Relaxed surfaces of NaTiO4H3 (R-3)

Miller indices refer to the conventional cell with roughly a = 6.0 Å, c = 19.9 Å. A slab's termination, or an adsorbate's site, needn't be the most stable one. Unless it was free, the lattice is the bulk crystal's, which may come from another functional.

A (0001) slab (12 H, 4 Na, 16 O and 4 Ti atoms), relaxed in r2SCAN:
36
Lattice="5.7706 0 0 -2.8853 4.9975 0 0 0 28.2401" pbc="T T F"
Na 0 0 7.849
O -0.957 1.872 8.552
O 1.743 3.233 8.552
O -0.786 4.89 8.552
H 2.27 0.611 9.21
H 4.107 1.66 9.21
H 2.279 2.726 9.21
Ti 0 3.332 9.192
O 2.885 1.666 10.408
O 0 3.332 10.905
H 0.601 2.206 12.018
H -1.276 3.374 12.018
H 0.675 4.415 12.018
Ti 2.885 1.666 12.124
O 3.676 0.085 12.741
O 1.121 1.772 12.741
O 3.859 3.141 12.741
Na 0 0 13.863
Na 0 3.332 14.377
O 1.911 0.191 15.499
O 4.65 1.56 15.499
O 2.095 3.247 15.499
Ti 2.885 1.666 16.116
H -0.601 1.126 16.222
H 2.211 3.914 16.222
H -1.61 4.955 16.222
O 0 0 17.335
O 2.885 1.666 17.832
Ti 0 0 19.048
H 3.491 0.606 19.03
H 1.664 1.671 19.03
H 3.501 2.721 19.03
O 4.028 0.098 19.688
O 0.957 1.46 19.688
O 3.671 3.439 19.688
Na 0 3.332 20.391
